Relaxed structures from a DFT study of Te on Ge's site at the coherent twin boundary on (111) in Ge (Fd-3m)

They can include metastable forms and reference structures, such as a clean host or a free molecule. Learned potentials proposed many of the starting structures, and made any amorphous part.

A guest at one site (Ge239Te), relaxed in r2SCAN:
240
Lattice="12.042 -6.9525 0 0 13.9049 0 0 0 32.7976" pbc="T T T"
Ge 10.027 -3.479 2.436
Ge 4.013 -0.031 2.423
Ge 8.034 -0.008 2.439
Ge 12.036 -0.004 2.431
Ge 1.979 3.491 2.423
Ge 6.071 3.505 2.415
Ge 10.047 3.48 2.436
Ge 12.037 6.949 2.443
Ge 4.01 6.962 2.439
Ge 8.037 6.961 2.436
Ge 2.001 10.423 2.436
Ge 6.014 10.426 2.431
Ge 4.04 2.333 3.097
Ge 8.048 2.311 3.248
Ge 6.025 5.814 3.248
Ge 8.015 -4.629 3.26
Ge 12.033 -4.637 3.258
Ge 6.028 -1.163 3.258
Ge 10.038 -1.167 3.266
Ge 12.041 2.303 3.26
Ge 2.007 5.802 3.258
Ge 10.032 5.792 3.274
Ge 4.009 9.277 3.266
Ge 2.001 12.739 3.258
Ge 11.998 -4.603 5.703
Ge 6.017 -1.19 5.714
Ge 10.014 -1.181 5.722
Ge 8.067 2.347 5.7
Ge 11.999 2.26 5.713
Ge 1.978 5.806 5.714
Ge 6.066 5.812 5.7
Ge 10.059 5.808 5.731
Ge 3.984 9.263 5.722
Ge 7.956 9.262 5.713
Ge 2.013 12.692 5.703
Te 3.85 2.223 5.771
Ge 9.983 -5.756 6.514
Ge 8.017 -2.339 6.548
Ge 10.014 1.118 6.549
Ge 8.051 4.648 6.548
Ge 1.983 8.112 6.548
Ge 5.975 8.113 6.549
Ge 0.007 11.524 6.514
Ge 12.029 -2.312 6.559
Ge 6.156 1.106 6.58
Ge 4.035 4.778 6.58
Ge 4.012 11.573 6.559
Ge 0.981 0.567 6.991
Ge 10.069 -5.785 8.991
Ge 4.01 -2.311 9.038
Ge 8.034 -2.319 9.023
Ge 10.052 1.159 9.025
Ge 0.004 4.628 9.038
Ge 8.042 4.643 9.024
Ge 2.008 8.117 9.023
Ge 6.03 8.126 9.025
Ge 0.024 11.613 8.991
Ge 2.012 1.162 9.079
Ge 6.049 1.162 9.052
Ge 4.031 4.658 9.052
Ge 8.053 -4.639 9.834
Ge 6.027 -1.167 9.845
Ge 10.038 -1.156 9.843
Ge 4.038 2.331 9.838
Ge 8.055 2.327 9.847
Ge 2.003 5.803 9.845
Ge 6.042 5.812 9.847
Ge 10.056 5.806 9.82
Ge 0.009 9.294 9.834
Ge 4.017 9.272 9.843
Ge 2.013 -1.152 9.891
Ge 0.008 2.319 9.891
Ge 8.03 -4.631 12.292
Ge 12.029 -4.622 12.33
Ge 6.026 -1.156 12.301
Ge 10.038 -1.158 12.3
Ge 4.028 2.326 12.301
Ge 8.036 2.324 12.303
Ge 2.012 5.796 12.301
Ge 6.031 5.798 12.303
Ge 10.045 5.799 12.281
Ge 0.004 9.269 12.292
Ge 4.016 9.272 12.3
Ge 2.012 12.729 12.33
Ge 6.024 -3.476 13.114
Ge 10.024 -3.47 13.134
Ge 0.003 0.002 13.121
Ge 4.018 0.003 13.116
Ge 8.033 0.004 13.115
Ge 2.011 3.478 13.116
Ge 6.03 3.481 13.124
Ge 10.044 3.484 13.111
Ge 0.001 6.955 13.114
Ge 4.02 6.954 13.115
Ge 8.039 6.957 13.111
Ge 2.007 10.416 13.134
Ge 6.024 -3.473 15.571
Ge 10.031 -3.47 15.585
Ge 0.001 0 15.575
Ge 4.02 0.005 15.572
Ge 8.031 0.003 15.572
Ge 2.014 3.479 15.572
Ge 6.03 3.481 15.579
Ge 10.041 3.48 15.569
Ge 0.004 6.954 15.571
Ge 4.019 6.954 15.572
Ge 8.034 6.955 15.569
Ge 2.01 10.422 15.585
Ge 10.037 -5.791 16.393
Ge 4.017 -2.315 16.389
Ge 8.025 -2.312 16.396
Ge 2.009 1.16 16.388
Ge 6.025 1.162 16.392
Ge 10.039 1.162 16.387
Ge 0.003 4.636 16.389
Ge 4.019 4.637 16.392
Ge 8.036 4.639 16.392
Ge 2.01 8.106 16.397
Ge 6.025 8.113 16.387
Ge 0.003 11.588 16.393
Ge 10.037 -5.792 18.848
Ge 4.017 -2.315 18.845
Ge 2.01 1.161 18.844
Ge 6.025 1.161 18.847
Ge 10.038 1.161 18.844
Ge 0.004 4.637 18.845
Ge 4.018 4.637 18.847
Ge 8.033 4.638 18.847
Ge 6.025 8.113 18.844
Ge 0.002 11.588 18.848
Ge 8.028 -2.313 18.85
Ge 2.01 8.109 18.85
Ge 8.029 -4.633 19.663
Ge 2.009 -1.157 19.661
Ge 6.021 -1.156 19.666
Ge 10.037 -1.157 19.661
Ge 0.002 2.319 19.661
Ge 4.016 2.319 19.661
Ge 8.031 2.32 19.662
Ge 2.01 5.793 19.666
Ge 6.024 5.796 19.662
Ge 10.038 5.796 19.665
Ge 0.002 9.27 19.663
Ge 4.017 9.271 19.661
Ge 8.03 -4.633 22.116
Ge 2.01 -1.157 22.115
Ge 6.023 -1.156 22.118
Ge 10.038 -1.157 22.115
Ge 0.003 2.319 22.115
Ge 4.017 2.319 22.115
Ge 8.031 2.319 22.115
Ge 2.01 5.794 22.118
Ge 6.024 5.796 22.115
Ge 10.038 5.796 22.117
Ge 0.003 9.271 22.116
Ge 4.017 9.272 22.115
Ge 6.022 -3.475 22.936
Ge 10.037 -3.475 22.935
Ge 0.002 0.001 22.935
Ge 4.015 0.002 22.936
Ge 8.03 0.001 22.936
Ge 2.009 3.476 22.936
Ge 6.023 3.477 22.935
Ge 10.037 3.477 22.936
Ge 0.002 6.953 22.936
Ge 4.016 6.953 22.936
Ge 8.03 6.954 22.936
Ge 2.009 10.43 22.935
Ge 6.022 -3.476 25.413
Ge 10.036 -3.476 25.412
Ge 0.001 0.001 25.41
Ge 4.014 0.001 25.413
Ge 8.029 0.001 25.412
Ge 2.008 3.476 25.413
Ge 6.022 3.477 25.412
Ge 10.036 3.477 25.412
Ge 0 6.953 25.413
Ge 4.015 6.953 25.412
Ge 8.029 6.953 25.412
Ge 2.008 10.429 25.412
Ge 8.03 -4.634 26.233
Ge 2.008 -1.157 26.232
Ge 6.022 -1.157 26.232
Ge 10.036 -1.158 26.233
Ge 0.001 2.318 26.232
Ge 4.016 2.319 26.234
Ge 8.03 2.318 26.232
Ge 2.008 5.794 26.232
Ge 6.023 5.795 26.232
Ge 10.038 5.795 26.231
Ge 0.002 9.271 26.233
Ge 4.015 9.271 26.233
Ge 8.028 -4.635 28.687
Ge 12.041 -4.636 28.684
Ge 6.019 -1.159 28.685
Ge 10.033 -1.159 28.686
Ge 4.014 2.317 28.688
Ge 8.029 2.318 28.685
Ge 2.006 5.792 28.685
Ge 6.022 5.795 28.685
Ge 10.037 5.795 28.683
Ge 0 9.27 28.687
Ge 4.013 9.268 28.686
Ge 2.005 12.746 28.684
Ge 10.035 -5.794 29.503
Ge 8.026 -2.317 29.501
Ge 12.04 -2.319 29.499
Ge 2.006 1.158 29.502
Ge 6.023 1.159 29.5
Ge 10.035 1.159 29.504
Ge 4.015 4.636 29.5
Ge 8.031 4.637 29.497
Ge 2.007 8.109 29.501
Ge 6.021 8.112 29.504
Ge 0 11.588 29.503
Ge 4.012 11.587 29.499
Ge 10.035 -5.794 31.959
Ge 8.024 -2.318 31.956
Ge 12.033 -2.321 31.954
Ge 2.001 1.156 31.959
Ge 6.025 1.156 31.957
Ge 10.036 1.158 31.96
Ge 4.014 4.64 31.957
Ge 8.036 4.64 31.951
Ge 2.005 8.107 31.956
Ge 6.021 8.112 31.96
Ge -0.001 11.588 31.959
Ge 4.006 11.581 31.954
Ge 6.015 -3.473 32.774
Ge 10.027 -3.478 32.778
Ge 4.014 -0.002 32.764
Ge 8.03 -0.002 32.778
Ge 2.006 3.477 32.764
Ge 6.028 3.48 32.757
Ge 10.037 3.476 32.778
Ge -0.001 6.946 32.774
Ge 4.013 6.956 32.779
Ge 8.029 6.955 32.778
Ge 12.039 6.951 32.785
Ge 2.001 10.422 32.778

A guest at one site (Ge239Te), relaxed in r2SCAN:
240
Lattice="12.042 -6.9525 0 0 13.9049 0 0 0 32.7976" pbc="T T T"
Ge 10.027 -3.473 2.435
Ge 4.013 -0.043 2.413
Ge 8.036 -0.004 2.437
Ge 12.035 0.006 2.436
Ge 1.967 3.501 2.412
Ge 6.056 3.499 2.413
Ge 10.039 3.48 2.436
Ge 12.031 6.948 2.437
Ge 4.013 6.965 2.437
Ge 8.032 6.957 2.436
Ge 2.004 10.424 2.436
Ge 6.021 10.423 2.436
Ge 4.011 2.319 3.032
Ge 8.028 -4.634 3.264
Ge 12.029 -4.64 3.254
Ge 6.033 -1.164 3.255
Ge 10.039 -1.16 3.269
Ge 8.038 2.312 3.255
Ge 2.007 5.811 3.255
Ge 6.019 5.809 3.255
Ge 10.029 5.792 3.27
Ge -0.001 9.273 3.264
Ge 4.012 9.278 3.269
Ge 1.994 12.742 3.254
Ge 8.028 -4.634 5.721
Ge 11.979 -4.619 5.708
Ge 6.036 -1.226 5.709
Ge 10.023 -1.153 5.727
Ge 8.084 2.334 5.709
Ge 1.954 5.844 5.709
Ge 6.06 5.838 5.71
Ge 10.037 5.797 5.728
Ge 0 9.273 5.721
Ge 4.011 9.261 5.727
Ge 1.987 12.688 5.708
Te 4.016 2.319 5.76
Ge 8.042 -2.336 6.554
Ge 12.028 -2.314 6.558
Ge 1.741 1.008 6.647
Ge 10.052 1.158 6.55
Ge 8.03 4.639 6.56
Ge 12.026 4.619 6.553
Ge 4.004 4.953 6.649
Ge 1.996 8.136 6.554
Ge 6.027 8.13 6.551
Ge 10.012 8.108 6.553
Ge 4.008 11.578 6.558
Ge 6.293 0.993 6.65
Ge 10.031 -5.79 9.025
Ge 8.028 -2.319 9.024
Ge 12.037 -2.317 9.036
Ge 10.033 1.162 9.024
Ge 8.028 4.637 9.036
Ge 2.004 8.116 9.024
Ge 6.021 8.112 9.025
Ge -0.001 11.586 9.025
Ge 4.01 11.586 9.036
Ge 1.965 1.137 9.07
Ge 6.065 1.132 9.07
Ge 4.01 4.689 9.07
Ge 8.025 -4.634 9.845
Ge 10.027 -1.154 9.845
Ge 4.015 2.32 9.798
Ge 12.039 2.318 9.845
Ge 10.038 5.798 9.844
Ge 4.012 9.265 9.845
Ge 12.021 -4.628 9.865
Ge 6.023 -1.181 9.865
Ge 8.046 2.325 9.866
Ge 1.987 5.81 9.865
Ge 6.034 5.808 9.866
Ge 2 12.728 9.865
Ge 8.028 -4.633 12.301
Ge 12.037 -4.628 12.315
Ge 6.02 -1.164 12.316
Ge 10.035 -1.156 12.301
Ge 4.015 2.32 12.277
Ge 8.034 2.324 12.316
Ge 2 5.799 12.315
Ge 6.028 5.799 12.316
Ge 10.036 5.796 12.301
Ge 0 9.273 12.301
Ge 4.015 9.272 12.301
Ge 2.009 12.742 12.315
Ge 12.041 -6.951 13.12
Ge 10.029 -3.471 13.125
Ge 4.014 0.008 13.115
Ge 8.028 0.001 13.12
Ge 12.036 0.006 13.126
Ge 2.012 3.475 13.115
Ge 6.016 3.475 13.116
Ge 10.041 3.481 13.126
Ge 4.013 6.955 13.12
Ge 8.034 6.958 13.126
Ge 2.006 10.424 13.125
Ge 6.021 10.423 13.126
Ge 6.021 -3.477 15.58
Ge 10.033 -3.473 15.579
Ge 0 0.002 15.576
Ge 4.014 0.004 15.572
Ge 8.028 0.001 15.576
Ge 12.04 0.003 15.58
Ge 2.009 3.477 15.572
Ge 6.019 3.477 15.572
Ge 10.038 3.479 15.58
Ge 4.014 6.954 15.576
Ge 8.03 6.956 15.579
Ge 2.007 10.428 15.579
Ge 10.036 -5.792 16.395
Ge 4.013 -2.316 16.39
Ge 8.026 -2.315 16.395
Ge 2.007 1.16 16.39
Ge 6.02 1.16 16.391
Ge 10.033 1.161 16.395
Ge 0 4.636 16.39
Ge 4.013 4.636 16.391
Ge 8.027 4.636 16.39
Ge 2.006 8.111 16.395
Ge 6.02 8.111 16.395
Ge 0.001 11.59 16.395
Ge 10.035 -5.792 18.849
Ge 4.013 -2.316 18.845
Ge 8.026 -2.316 18.849
Ge 2.006 1.16 18.846
Ge 6.02 1.16 18.847
Ge 10.033 1.16 18.85
Ge -0.001 4.636 18.846
Ge 4.013 4.636 18.847
Ge 8.027 4.636 18.846
Ge 2.006 8.111 18.849
Ge 6.02 8.111 18.85
Ge 0 11.589 18.849
Ge 8.026 -4.634 19.664
Ge 2.006 -1.158 19.663
Ge 6.018 -1.158 19.663
Ge 10.034 -1.158 19.663
Ge -0.001 2.319 19.663
Ge 4.012 2.318 19.663
Ge 8.025 2.319 19.663
Ge 12.04 2.318 19.664
Ge 2.005 5.793 19.663
Ge 6.019 5.793 19.663
Ge 10.033 5.794 19.663
Ge 4.012 9.271 19.663
Ge 8.027 -4.634 22.116
Ge 2.007 -1.158 22.115
Ge 6.019 -1.158 22.115
Ge 10.034 -1.158 22.116
Ge -0.001 2.319 22.115
Ge 4.013 2.318 22.116
Ge 8.026 2.319 22.115
Ge 2.006 5.794 22.115
Ge 6.02 5.794 22.115
Ge 10.034 5.794 22.116
Ge -0.001 9.271 22.116
Ge 4.013 9.271 22.116
Ge 12.041 -6.952 22.933
Ge 6.019 -3.476 22.936
Ge 10.033 -3.476 22.936
Ge 4.012 0.001 22.937
Ge 8.025 0.001 22.933
Ge 12.04 0 22.936
Ge 2.005 3.476 22.937
Ge 6.019 3.476 22.937
Ge 10.033 3.476 22.936
Ge 4.012 6.952 22.933
Ge 8.026 6.953 22.936
Ge 2.005 10.429 22.936
Ge 6.019 -3.476 25.413
Ge 10.033 -3.475 25.412
Ge -0.001 0.001 25.409
Ge 4.012 0.001 25.414
Ge 8.025 0.001 25.408
Ge 12.04 0.001 25.413
Ge 2.005 3.477 25.414
Ge 6.019 3.477 25.414
Ge 10.033 3.477 25.412
Ge 4.012 6.952 25.408
Ge 8.026 6.953 25.412
Ge 2.005 10.429 25.412
Ge 8.027 -4.634 26.233
Ge 2.005 -1.157 26.232
Ge 6.02 -1.157 26.232
Ge 10.031 -1.156 26.229
Ge -0.001 2.318 26.232
Ge 4.013 2.319 26.235
Ge 8.027 2.318 26.232
Ge 2.006 5.795 26.232
Ge 6.019 5.795 26.232
Ge 10.036 5.796 26.229
Ge -0.001 9.271 26.233
Ge 4.013 9.268 26.229
Ge 8.026 -4.634 28.686
Ge 12.039 -4.634 28.685
Ge 6.018 -1.159 28.685
Ge 10.028 -1.156 28.68
Ge 4.012 2.318 28.689
Ge 8.026 2.318 28.685
Ge 12.04 2.318 28.686
Ge 2.004 5.795 28.685
Ge 6.019 5.795 28.685
Ge 10.036 5.796 28.681
Ge 4.012 9.266 28.68
Ge 2.004 12.746 28.685
Ge 10.033 -5.793 29.503
Ge 8.026 -2.317 29.502
Ge 12.035 -2.314 29.493
Ge 2.004 1.159 29.503
Ge 6.02 1.159 29.503
Ge 10.033 1.16 29.502
Ge 4.012 4.637 29.503
Ge 8.031 4.639 29.493
Ge 12.04 4.636 29.503
Ge 2.005 8.112 29.502
Ge 6.02 8.112 29.502
Ge 4.012 11.582 29.493
Ge 12.029 -2.309 31.946
Ge 8.038 4.643 31.946
Ge 4.013 11.575 31.946
Ge 10.032 -5.792 31.959
Ge 8.026 -2.317 31.959
Ge 2.003 1.158 31.961
Ge 6.021 1.158 31.961
Ge 10.034 1.161 31.959
Ge 4.012 4.639 31.961
Ge 12.04 4.635 31.959
Ge 2.004 8.113 31.959
Ge 6.02 8.112 31.959
Ge 6.021 -3.477 32.777
Ge 10.032 -3.474 32.776
Ge 4.013 -0.011 32.757
Ge 8.029 -0.001 32.777
Ge 12.04 0.003 32.776
Ge 1.995 3.484 32.757
Ge 6.03 3.484 32.758
Ge 10.035 3.478 32.777
Ge 4.012 6.957 32.777
Ge 8.028 6.955 32.777
Ge 12.038 6.952 32.777
Ge 2.005 10.428 32.776

A guest at one site (Ge239Te), relaxed in r2SCAN:
240
Lattice="12.042 -6.9525 0 0 13.9049 0 0 0 32.7976" pbc="T T T"
Ge 10.02 -3.468 2.437
Ge 4.015 -0.157 2.372
Ge 8.037 -0.005 2.439
Ge 12.027 0.008 2.437
Ge 10.05 3.485 2.437
Ge 1.872 3.555 2.372
Ge 6.155 3.553 2.372
Ge 12.035 6.948 2.439
Ge 4.015 6.962 2.439
Ge 8.043 6.961 2.437
Ge 2.006 10.411 2.437
Ge 6.021 10.411 2.437
Ge 8.028 -4.636 3.276
Ge 12.004 -4.646 3.276
Ge 6.052 -1.187 3.276
Ge 10.038 -1.16 3.28
Ge 8.067 2.306 3.276
Ge 1.999 5.834 3.276
Ge 6.031 5.833 3.276
Ge 10.034 5.793 3.28
Ge 0 9.27 3.276
Ge 4.015 9.273 3.28
Ge 1.978 12.718 3.276
Te 4.014 2.317 3.446
Ge 8.029 -4.635 5.732
Ge 12.019 -4.633 5.728
Ge 6.031 -1.183 5.728
Ge 10.035 -1.159 5.737
Ge 8.053 2.321 5.728
Ge 1.991 5.813 5.728
Ge 6.036 5.813 5.728
Ge 10.034 5.793 5.737
Ge 0.001 9.27 5.732
Ge 4.015 9.27 5.737
Ge 1.998 12.725 5.728
Ge 4.014 -2.318 6.56
Ge 8.036 -2.33 6.553
Ge 1.918 1.107 6.57
Ge 6.113 1.105 6.569
Ge 10.05 1.159 6.552
Ge 0 4.635 6.56
Ge 8.029 4.635 6.561
Ge 12.035 4.623 6.553
Ge 4.014 4.741 6.569
Ge 2.001 8.124 6.553
Ge 6.029 8.124 6.552
Ge 10.021 8.11 6.553
Ge 4.016 2.318 6.77
Ge 4.014 -2.306 9.043
Ge 8.04 -2.331 9.031
Ge 10.052 1.155 9.032
Ge 0.01 4.629 9.043
Ge 8.019 4.629 9.043
Ge 12.03 4.622 9.032
Ge 2.001 8.128 9.031
Ge 6.027 8.127 9.032
Ge 10.018 8.107 9.032
Ge 1.908 1.101 9.056
Ge 6.121 1.1 9.055
Ge 4.013 4.751 9.055
Ge 4.014 2.317 9.519
Ge 8.028 -4.635 9.847
Ge 10.04 -1.162 9.846
Ge 10.029 5.79 9.847
Ge 0 9.27 9.847
Ge 4.014 9.276 9.846
Ge 12.002 -4.64 9.882
Ge 6.044 -1.192 9.882
Ge 8.067 2.314 9.882
Ge 1.989 5.83 9.882
Ge 6.037 5.829 9.882
Ge 1.983 12.714 9.882
Ge 4.015 2.318 12.113
Ge 8.029 -4.635 12.305
Ge 12.037 -4.624 12.327
Ge 6.015 -1.169 12.327
Ge 10.034 -1.158 12.305
Ge 8.034 2.329 12.327
Ge 1.995 5.793 12.327
Ge 6.034 5.793 12.327
Ge 10.037 5.795 12.305
Ge 0 9.27 12.305
Ge 4.014 9.269 12.305
Ge 2.014 12.736 12.327
Ge 10.028 -3.472 13.129
Ge 0.001 0.001 13.118
Ge 4.014 0.041 13.087
Ge 8.027 0 13.118
Ge 12.035 0.003 13.129
Ge 2.043 3.456 13.087
Ge 5.985 3.455 13.087
Ge 10.041 3.48 13.129
Ge 4.014 6.951 13.118
Ge 8.035 6.956 13.129
Ge 2.007 10.421 13.129
Ge 6.02 10.421 13.129
Ge 4.014 0.006 15.548
Ge 2.013 3.473 15.548
Ge 6.016 3.473 15.548
Ge 10.031 -3.473 15.582
Ge 0.001 0.001 15.574
Ge 8.027 0.001 15.574
Ge 12.037 0.002 15.582
Ge 10.04 3.48 15.582
Ge 4.014 6.951 15.574
Ge 8.033 6.955 15.582
Ge 2.008 10.423 15.582
Ge 6.021 10.423 15.582
Ge 10.038 -5.792 16.395
Ge 4.014 -2.311 16.381
Ge 8.024 -2.316 16.395
Ge 2.011 1.161 16.38
Ge 6.017 1.161 16.38
Ge 10.031 1.16 16.395
Ge 0.006 4.631 16.381
Ge 4.014 4.63 16.38
Ge 8.022 4.631 16.381
Ge 2.007 8.107 16.395
Ge 6.02 8.107 16.395
Ge 0.003 11.589 16.395
Ge 10.037 -5.793 18.848
Ge 4.014 -2.315 18.838
Ge 8.026 -2.316 18.848
Ge 2.008 1.16 18.837
Ge 6.02 1.16 18.838
Ge 10.033 1.16 18.848
Ge 0.002 4.634 18.838
Ge 4.014 4.634 18.838
Ge 8.026 4.634 18.838
Ge 2.007 8.109 18.848
Ge 6.021 8.109 18.848
Ge 0.002 11.589 18.848
Ge 8.027 -4.635 19.661
Ge 2.009 -1.157 19.658
Ge 6.018 -1.157 19.658
Ge 10.036 -1.16 19.659
Ge 0.002 2.318 19.658
Ge 4.013 2.317 19.656
Ge 8.025 2.318 19.658
Ge 2.007 5.791 19.658
Ge 6.02 5.791 19.658
Ge 10.033 5.792 19.658
Ge -0.001 9.27 19.661
Ge 4.013 9.272 19.659
Ge 8.029 -4.634 22.113
Ge 2.009 -1.157 22.111
Ge 6.021 -1.157 22.111
Ge 10.037 -1.159 22.111
Ge 0.002 2.318 22.111
Ge 4.015 2.318 22.11
Ge 8.027 2.318 22.111
Ge 2.008 5.793 22.111
Ge 6.021 5.793 22.111
Ge 10.035 5.794 22.111
Ge 0.001 9.27 22.113
Ge 4.015 9.272 22.111
Ge 6.021 -3.476 22.931
Ge 10.036 -3.477 22.931
Ge 0 0 22.929
Ge 4.014 0.001 22.933
Ge 8.028 0 22.929
Ge 2.008 3.476 22.933
Ge 6.02 3.476 22.933
Ge 10.034 3.476 22.931
Ge 0.001 6.952 22.931
Ge 4.014 6.953 22.929
Ge 8.027 6.952 22.931
Ge 2.007 10.429 22.931
Ge 6.021 -3.476 25.408
Ge 10.035 -3.476 25.408
Ge 0 0 25.405
Ge 4.014 0 25.409
Ge 8.027 0 25.405
Ge 2.007 3.476 25.409
Ge 6.021 3.476 25.409
Ge 10.035 3.476 25.408
Ge 0 6.953 25.408
Ge 4.014 6.952 25.405
Ge 8.028 6.953 25.408
Ge 2.007 10.429 25.408
Ge 8.029 -4.634 26.229
Ge 2.008 -1.158 26.227
Ge 6.022 -1.158 26.227
Ge 10.035 -1.158 26.226
Ge 0.001 2.318 26.227
Ge 4.015 2.318 26.23
Ge 8.029 2.318 26.227
Ge 2.008 5.794 26.227
Ge 6.022 5.794 26.227
Ge 10.037 5.795 26.226
Ge 0.001 9.27 26.229
Ge 4.015 9.269 26.226
Ge 8.028 -4.635 28.682
Ge 12.04 -4.634 28.68
Ge 6.021 -1.162 28.679
Ge 10.031 -1.157 28.677
Ge 4.014 2.317 28.683
Ge 8.03 2.318 28.679
Ge 2.005 5.795 28.679
Ge 6.023 5.795 28.679
Ge 10.039 5.796 28.677
Ge 0 9.27 28.682
Ge 4.014 9.265 28.677
Ge 2.006 12.743 28.68
Ge 10.036 -5.793 29.499
Ge 8.028 -2.317 29.499
Ge 12.038 -2.314 29.491
Ge 2.006 1.158 29.493
Ge 6.024 1.158 29.492
Ge 10.036 1.159 29.499
Ge 4.015 4.638 29.492
Ge 8.033 4.638 29.491
Ge 2.007 8.111 29.499
Ge 6.022 8.111 29.499
Ge 0.001 11.588 29.499
Ge 4.015 11.582 29.491
Ge 12.027 -2.309 31.947
Ge 1.993 1.151 31.949
Ge 6.035 1.151 31.948
Ge 8.043 4.643 31.946
Ge 4.014 4.651 31.948
Ge 4.014 11.57 31.946
Ge 10.034 -5.792 31.955
Ge 8.027 -2.32 31.955
Ge 10.036 1.16 31.955
Ge 2.005 8.111 31.955
Ge 6.023 8.111 31.955
Ge 0.001 11.585 31.955
Ge 4.015 -0.005 32.729
Ge 2.003 3.479 32.729
Ge 6.027 3.479 32.729
Ge 6.024 -3.479 32.779
Ge 10.032 -3.476 32.779
Ge 8.037 -0.005 32.78
Ge 10.04 3.476 32.779
Ge 12.034 6.948 32.78
Ge -0.001 6.956 32.779
Ge 4.015 6.963 32.78
Ge 8.03 6.956 32.779
Ge 2.006 10.426 32.779
